Relaxed surfaces of Pt3Ni2 (P-1)

Miller indices refer to the conventional cell with roughly a = 7.2 Å, b = 7.2 Å, c = 10.9 Å, alpha = 95.4°, beta = 95.4°, gamma = 98.2°. A slab's termination, or an adsorbate's site, needn't be the most stable one. Unless it was free, the lattice is the bulk crystal's, which may come from another functional.

A (001) slab (32 Ni and 48 Pt atoms), relaxed in r2SCAN:
80
Lattice="7.1561 0 0 1.0015 7.0821 0 0 0 33.6577" pbc="T T F"
Pt 2.038 1.803 7.133
Pt 0.007 0.04 7.215
Pt 4.618 0.929 7.187
Pt 6.647 2.691 7.212
Pt 4.105 3.585 7.17
Pt 1.515 4.482 7.166
Pt 6.128 5.352 7.213
Pt 3.565 6.223 7.182
Ni 0.51 1.502 9.318
Ni 5.112 2.407 9.292
Ni 7.154 4.166 9.29
Ni 4.606 5.078 9.29
Ni 2.026 5.961 9.296
Ni 6.621 6.828 9.293
Pt 2.512 3.242 9.376
Pt 3.084 0.585 9.468
Ni 1.459 0.361 11.389
Pt 6.137 1.245 11.388
Ni 3.663 2.137 11.408
Ni 0.957 3.027 11.369
Pt 5.63 3.9 11.383
Pt 3.069 4.799 11.39
Pt 7.658 5.675 11.385
Ni 5.177 6.539 11.423
Pt 2.049 1.918 13.349
Pt 3.621 6.331 13.434
Ni 0.017 0.091 13.489
Ni 4.62 0.994 13.479
Ni 6.661 2.752 13.488
Ni 4.115 3.624 13.493
Ni 1.521 4.513 13.492
Ni 6.133 5.412 13.496
Pt 0.511 1.578 15.614
Pt 5.126 2.463 15.587
Pt 2.57 3.368 15.608
Pt 7.162 4.231 15.569
Pt 4.62 5.108 15.648
Pt 2.032 6.011 15.63
Pt 6.643 6.891 15.582
Pt 3.098 0.707 15.67
Pt 1.549 0.393 18.05
Pt 3.607 2.182 18.044
Pt 1.02 3.054 17.987
Pt 3.088 4.831 18.028
Pt 7.656 5.734 18.01
Pt 6.149 1.297 18.071
Pt 5.633 3.951 18.076
Pt 5.114 6.611 18.089
Ni 7.159 0.136 20.165
Ni 4.613 1.008 20.17
Ni 6.654 2.766 20.179
Ni 4.102 3.669 20.168
Pt 1.499 4.511 20.224
Ni 6.143 5.43 20.162
Ni 3.599 6.33 20.166
Pt 2.069 1.843 20.31
Ni 0.455 1.623 22.25
Ni 7.099 4.303 22.235
Ni 3.161 0.734 22.289
Pt 5.138 2.515 22.269
Ni 2.659 3.399 22.269
Pt 4.618 5.167 22.273
Pt 2.05 6.043 22.268
Pt 6.646 6.942 22.274
Pt 1.034 3.175 24.19
Pt 1.606 0.518 24.282
Ni 3.608 2.258 24.339
Ni 6.162 1.353 24.365
Ni 5.655 4.014 24.364
Ni 3.094 4.881 24.361
Ni 7.67 5.764 24.367
Ni 5.121 6.676 24.367
Pt 4.627 1.069 26.445
Pt 4.111 3.72 26.443
Pt 6.147 5.491 26.444
Pt 7.169 0.176 26.488
Pt 2.08 1.957 26.525
Pt 6.656 2.831 26.471
Pt 1.554 4.619 26.476
Pt 3.604 6.361 26.492

A (001) slab with H added as an adsorbate (1 H, 32 Ni and 48 Pt atoms, net moment 0.4 μB), relaxed in r2SCAN with the first 40 atoms held:
81
Lattice="1.0015 7.0821 0 -7.1561 0 0 0 0 33.6577" pbc="T T F"
Pt -2.538 0.929 5.937
Pt -5.118 1.803 5.883
Pt -3.051 3.585 5.92
Pt -5.641 4.482 5.916
Pt -3.591 6.223 5.932
Pt -7.149 0.04 5.965
Pt -0.509 2.691 5.962
Pt -1.028 5.352 5.963
Ni -2.044 2.407 8.042
Ni -0.002 4.166 8.04
Ni -2.55 5.078 8.04
Ni -5.13 5.961 8.046
Ni -0.535 6.828 8.043
Ni -6.646 1.502 8.068
Pt -4.644 3.242 8.126
Pt -4.072 0.585 8.218
Ni -5.697 0.361 10.139
Pt -1.019 1.245 10.138
Ni -6.199 3.027 10.119
Pt -1.526 3.9 10.133
Pt -4.087 4.799 10.14
Pt 0.502 5.675 10.135
Ni -3.493 2.137 10.158
Ni -1.979 6.539 10.173
Pt -5.107 1.918 12.099
Ni -7.14 0.091 12.239
Ni -2.536 0.994 12.229
Ni -0.495 2.752 12.238
Ni -3.041 3.624 12.243
Ni -5.635 4.513 12.242
Ni -1.023 5.412 12.246
Pt -3.535 6.331 12.184
Pt -2.03 2.463 14.337
Pt 0.006 4.231 14.319
Pt -0.513 6.891 14.332
Pt -4.058 0.707 14.42
Pt -6.645 1.578 14.364
Pt -4.587 3.368 14.358
Pt -2.536 5.108 14.398
Pt -5.124 6.011 14.38
Pt -6.135 3.053 16.739
Pt -5.606 0.391 16.798
Pt -1.006 1.294 16.82
Pt -3.547 2.18 16.791
Pt -1.523 3.949 16.826
Pt -4.068 4.828 16.78
Pt 0.501 5.731 16.764
Pt -2.041 6.608 16.842
Ni -7.137 0.127 18.91
Ni -2.551 1.019 18.917
Ni -0.506 2.771 18.927
Ni -3.053 3.668 18.917
Ni -1.014 5.417 18.91
Ni -3.567 6.328 18.912
Pt -5.655 4.51 18.984
Pt -5.084 1.837 19.051
Ni -6.7 1.626 20.987
Pt -2.015 2.517 21.027
Ni -4.504 3.367 21.006
Ni -0.051 4.3 21.01
Pt -2.54 5.169 21.017
Pt -5.107 6.039 21.037
Pt -0.5 6.947 20.986
Ni -4.004 0.738 21.061
Pt -6.111 3.145 22.95
Pt -5.515 0.468 23.071
Ni -0.993 1.332 23.114
Ni -3.557 2.265 23.091
Ni -1.511 4.025 23.11
Ni -4.071 4.891 23.099
Ni 0.478 5.766 23.112
Ni -2.041 6.68 23.097
Pt -0.016 0.186 25.233
Pt -2.546 1.083 25.185
Pt -0.527 2.845 25.202
Pt -3.071 3.73 25.182
Pt -5.631 4.624 25.213
Pt -1.033 5.504 25.184
Pt -5.099 1.971 25.278
Pt -3.592 6.383 25.376
H -3.407 6.175 26.906

A (001) slab with H added as an adsorbate (1 H, 32 Ni and 48 Pt atoms, net moment 0.6 μB), relaxed in r2SCAN with the first 40 atoms held:
81
Lattice="1.0015 7.0821 0 -7.1561 0 0 0 0 33.6577" pbc="T T F"
Pt -2.538 0.929 5.937
Pt -5.118 1.803 5.883
Pt -3.051 3.585 5.92
Pt -5.641 4.482 5.916
Pt -3.591 6.223 5.932
Pt -7.149 0.04 5.965
Pt -0.509 2.691 5.962
Pt -1.028 5.352 5.963
Ni -2.044 2.407 8.042
Ni -0.002 4.166 8.04
Ni -2.55 5.078 8.04
Ni -5.13 5.961 8.046
Ni -0.535 6.828 8.043
Ni -6.646 1.502 8.068
Pt -4.644 3.242 8.126
Pt -4.072 0.585 8.218
Ni -5.697 0.361 10.139
Pt -1.019 1.245 10.138
Ni -6.199 3.027 10.119
Pt -1.526 3.9 10.133
Pt -4.087 4.799 10.14
Pt 0.502 5.675 10.135
Ni -3.493 2.137 10.158
Ni -1.979 6.539 10.173
Pt -5.107 1.918 12.099
Ni -7.14 0.091 12.239
Ni -2.536 0.994 12.229
Ni -0.495 2.752 12.238
Ni -3.041 3.624 12.243
Ni -5.635 4.513 12.242
Ni -1.023 5.412 12.246
Pt -3.535 6.331 12.184
Pt -2.03 2.463 14.337
Pt 0.006 4.231 14.319
Pt -0.513 6.891 14.332
Pt -4.058 0.707 14.42
Pt -6.645 1.578 14.364
Pt -4.587 3.368 14.358
Pt -2.536 5.108 14.398
Pt -5.124 6.011 14.38
Pt -6.135 3.051 16.74
Pt -5.606 0.391 16.801
Pt -1.006 1.293 16.822
Pt -3.548 2.178 16.795
Pt -1.523 3.947 16.825
Pt -4.066 4.827 16.778
Pt 0.502 5.73 16.76
Pt -2.041 6.607 16.838
Ni 0.005 0.132 18.914
Ni -2.546 1.001 18.918
Ni -0.495 2.761 18.928
Ni -3.055 3.667 18.916
Ni -1.017 5.423 18.909
Ni -3.56 6.326 18.912
Pt -5.654 4.507 18.974
Pt -5.087 1.836 19.063
Ni -6.702 1.611 21.01
Pt -2.014 2.508 21.006
Ni -4.496 3.388 21.021
Ni -0.057 4.297 20.979
Pt -2.542 5.161 21.021
Pt -5.109 6.038 21.018
Pt -0.513 6.934 21.017
Ni -3.999 0.731 21.054
Pt -6.121 3.159 22.939
Pt -5.562 0.499 23.051
Ni -0.993 1.342 23.108
Ni -3.552 2.241 23.074
Ni -1.504 4.005 23.104
Ni -4.072 4.877 23.102
Ni 0.512 5.757 23.11
Ni -2.049 6.677 23.107
Pt -2.528 1.066 25.178
Pt -0.525 2.837 25.206
Pt -3.06 3.711 25.17
Pt -5.621 4.598 25.216
Pt -1.022 5.487 25.171
Pt -0.027 0.159 25.288
Pt -5.084 1.977 25.316
Pt -3.548 6.328 25.29
H -5.579 0.491 26.201

A (001) slab with S added as an adsorbate (32 Ni, 48 Pt and 1 S atoms, net moment 1.4 μB), relaxed in r2SCAN with the first 40 atoms held:
81
Lattice="1.0015 7.0821 0 -7.1561 0 0 0 0 33.6577" pbc="T T F"
Pt -2.538 0.929 5.937
Pt -5.118 1.803 5.883
Pt -3.051 3.585 5.92
Pt -5.641 4.482 5.916
Pt -3.591 6.223 5.932
Pt -7.149 0.04 5.965
Pt -0.509 2.691 5.962
Pt -1.028 5.352 5.963
Ni -2.044 2.407 8.042
Ni -0.002 4.166 8.04
Ni -2.55 5.078 8.04
Ni -5.13 5.961 8.046
Ni -0.535 6.828 8.043
Ni -6.646 1.502 8.068
Pt -4.644 3.242 8.126
Pt -4.072 0.585 8.218
Ni -5.697 0.361 10.139
Pt -1.019 1.245 10.138
Ni -6.199 3.027 10.119
Pt -1.526 3.9 10.133
Pt -4.087 4.799 10.14
Pt 0.502 5.675 10.135
Ni -3.493 2.137 10.158
Ni -1.979 6.539 10.173
Pt -5.107 1.918 12.099
Ni -7.14 0.091 12.239
Ni -2.536 0.994 12.229
Ni -0.495 2.752 12.238
Ni -3.041 3.624 12.243
Ni -5.635 4.513 12.242
Ni -1.023 5.412 12.246
Pt -3.535 6.331 12.184
Pt -2.03 2.463 14.337
Pt 0.006 4.231 14.319
Pt -0.513 6.891 14.332
Pt -4.058 0.707 14.42
Pt -6.645 1.578 14.364
Pt -4.587 3.368 14.358
Pt -2.536 5.108 14.398
Pt -5.124 6.011 14.38
Pt -6.135 3.052 16.741
Pt -5.605 0.391 16.801
Pt -1.006 1.293 16.82
Pt -3.548 2.179 16.792
Pt -1.524 3.948 16.823
Pt -4.069 4.829 16.781
Pt 0.502 5.731 16.759
Pt -2.042 6.607 16.838
Ni 0.005 0.136 18.921
Ni -2.538 1.002 18.914
Ni -0.514 2.77 18.92
Ni -3.056 3.668 18.915
Ni -1.017 5.425 18.908
Ni -3.543 6.324 18.919
Pt -5.664 4.514 18.978
Pt -5.083 1.849 19.059
Ni -4.006 0.708 21.024
Ni -6.721 1.616 20.974
Pt -2.031 2.502 21.015
Ni -4.497 3.391 21.019
Ni -0.057 4.29 20.986
Pt -2.534 5.151 21.036
Pt -5.085 6.061 21.004
Pt -0.505 6.929 21.024
Pt -6.125 3.14 22.923
Pt -5.507 0.468 23.057
Ni -0.991 1.345 23.095
Ni -3.549 2.279 23.09
Ni -1.508 3.998 23.121
Ni -4.061 4.844 23.109
Ni 0.478 5.738 23.114
Ni -2.017 6.645 23.118
Pt -0.007 0.175 25.203
Pt -2.53 1.086 25.171
Pt -0.496 2.806 25.212
Pt -5.641 4.603 25.203
Pt -5.095 1.958 25.251
Pt -3.076 3.672 25.281
Pt -0.975 5.495 25.278
Pt -3.608 6.401 25.305
S -2.567 5.198 26.942

A (001) slab with S added as an adsorbate (32 Ni, 48 Pt and 1 S atoms, net moment 1.3 μB), relaxed in r2SCAN with the first 40 atoms held:
81
Lattice="1.0015 7.0821 0 -7.1561 0 0 0 0 33.6577" pbc="T T F"
Pt -2.538 0.929 5.937
Pt -5.118 1.803 5.883
Pt -3.051 3.585 5.92
Pt -5.641 4.482 5.916
Pt -3.591 6.223 5.932
Pt -7.149 0.04 5.965
Pt -0.509 2.691 5.962
Pt -1.028 5.352 5.963
Ni -2.044 2.407 8.042
Ni -0.002 4.166 8.04
Ni -2.55 5.078 8.04
Ni -5.13 5.961 8.046
Ni -0.535 6.828 8.043
Ni -6.646 1.502 8.068
Pt -4.644 3.242 8.126
Pt -4.072 0.585 8.218
Ni -5.697 0.361 10.139
Pt -1.019 1.245 10.138
Ni -6.199 3.027 10.119
Pt -1.526 3.9 10.133
Pt -4.087 4.799 10.14
Pt 0.502 5.675 10.135
Ni -3.493 2.137 10.158
Ni -1.979 6.539 10.173
Pt -5.107 1.918 12.099
Ni -7.14 0.091 12.239
Ni -2.536 0.994 12.229
Ni -0.495 2.752 12.238
Ni -3.041 3.624 12.243
Ni -5.635 4.513 12.242
Ni -1.023 5.412 12.246
Pt -3.535 6.331 12.184
Pt -2.03 2.463 14.337
Pt 0.006 4.231 14.319
Pt -0.513 6.891 14.332
Pt -4.058 0.707 14.42
Pt -6.645 1.578 14.364
Pt -4.587 3.368 14.358
Pt -2.536 5.108 14.398
Pt -5.124 6.011 14.38
Pt -6.134 3.052 16.739
Pt -5.606 0.391 16.798
Pt -1.005 1.294 16.821
Pt -3.547 2.179 16.793
Pt -1.523 3.947 16.826
Pt -4.068 4.829 16.782
Pt 0.501 5.731 16.766
Pt -2.041 6.606 16.839
Ni -7.135 0.124 18.913
Ni -2.55 1.013 18.915
Ni -0.508 2.766 18.929
Ni -3.054 3.657 18.913
Ni -1.01 5.411 18.911
Ni -3.564 6.328 18.913
Pt -5.654 4.512 18.982
Pt -5.086 1.846 19.056
Ni -4.006 0.711 21.031
Ni -6.699 1.61 20.989
Pt -2.023 2.503 21.028
Ni -4.515 3.383 21.029
Ni -0.042 4.291 21.007
Pt -2.534 5.155 21.004
Pt -5.103 6.035 21.044
Pt -0.504 6.938 20.984
Pt -6.129 3.179 22.98
Pt -5.508 0.499 23.056
Ni -0.991 1.323 23.094
Ni -3.547 2.29 23.096
Ni -1.554 3.986 23.109
Ni -4.057 4.848 23.092
Ni 0.472 5.732 23.105
Ni -2.05 6.665 23.094
Pt -0.038 0.178 25.208
Pt -2.558 1.052 25.167
Pt -0.542 2.811 25.2
Pt -1.029 5.488 25.168
Pt -5.124 1.932 25.282
Pt -3.047 3.681 25.298
Pt -5.682 4.576 25.335
Pt -3.594 6.405 25.334
S -4.09 4.886 26.969

A (001) slab with S added as an adsorbate (32 Ni, 48 Pt and 1 S atoms, net moment 1.3 μB), relaxed in r2SCAN with the first 40 atoms held:
81
Lattice="1.0015 7.0821 0 -7.1561 0 0 0 0 33.6577" pbc="T T F"
Pt -2.538 0.929 5.937
Pt -5.118 1.803 5.883
Pt -3.051 3.585 5.92
Pt -5.641 4.482 5.916
Pt -3.591 6.223 5.932
Pt -7.149 0.04 5.965
Pt -0.509 2.691 5.962
Pt -1.028 5.352 5.963
Ni -2.044 2.407 8.042
Ni -0.002 4.166 8.04
Ni -2.55 5.078 8.04
Ni -5.13 5.961 8.046
Ni -0.535 6.828 8.043
Ni -6.646 1.502 8.068
Pt -4.644 3.242 8.126
Pt -4.072 0.585 8.218
Ni -5.697 0.361 10.139
Pt -1.019 1.245 10.138
Ni -6.199 3.027 10.119
Pt -1.526 3.9 10.133
Pt -4.087 4.799 10.14
Pt 0.502 5.675 10.135
Ni -3.493 2.137 10.158
Ni -1.979 6.539 10.173
Pt -5.107 1.918 12.099
Ni -7.14 0.091 12.239
Ni -2.536 0.994 12.229
Ni -0.495 2.752 12.238
Ni -3.041 3.624 12.243
Ni -5.635 4.513 12.242
Ni -1.023 5.412 12.246
Pt -3.535 6.331 12.184
Pt -2.03 2.463 14.337
Pt 0.006 4.231 14.319
Pt -0.513 6.891 14.332
Pt -4.058 0.707 14.42
Pt -6.645 1.578 14.364
Pt -4.587 3.368 14.358
Pt -2.536 5.108 14.398
Pt -5.124 6.011 14.38
Pt -6.136 3.052 16.74
Pt -5.607 0.39 16.8
Pt -1.007 1.291 16.817
Pt -3.548 2.179 16.794
Pt -1.524 3.947 16.826
Pt -4.067 4.827 16.776
Pt 0.499 5.73 16.761
Pt -2.042 6.607 16.84
Ni 0.018 0.136 18.91
Ni -2.551 1.015 18.915
Ni -0.49 2.76 18.925
Ni -3.062 3.661 18.911
Ni -1.004 5.418 18.911
Ni -3.573 6.334 18.915
Pt -5.66 4.503 18.973
Pt -5.085 1.837 19.065
Ni -3.985 0.738 21.048
Ni -6.694 1.616 21.019
Pt -2.002 2.519 20.997
Ni -4.501 3.398 21.034
Ni -0.049 4.319 21.022
Pt -2.539 5.166 20.996
Pt -5.109 6.038 21.016
Pt -0.508 6.942 20.992
Pt -5.522 0.53 23.042
Pt -6.122 3.166 22.954
Ni -0.988 1.381 23.101
Ni -3.555 2.23 23.063
Ni -1.501 3.974 23.103
Ni -4.094 4.868 23.102
Ni 0.521 5.742 23.105
Ni -2.016 6.649 23.089
Pt -0.014 0.116 25.199
Pt -2.542 1.023 25.156
Pt -3.037 3.684 25.157
Pt -1.036 5.467 25.171
Pt -3.556 6.311 25.216
Pt -0.55 2.779 25.331
Pt -5.596 4.613 25.316
Pt -5.063 1.868 25.379
S -6.121 3.106 26.975
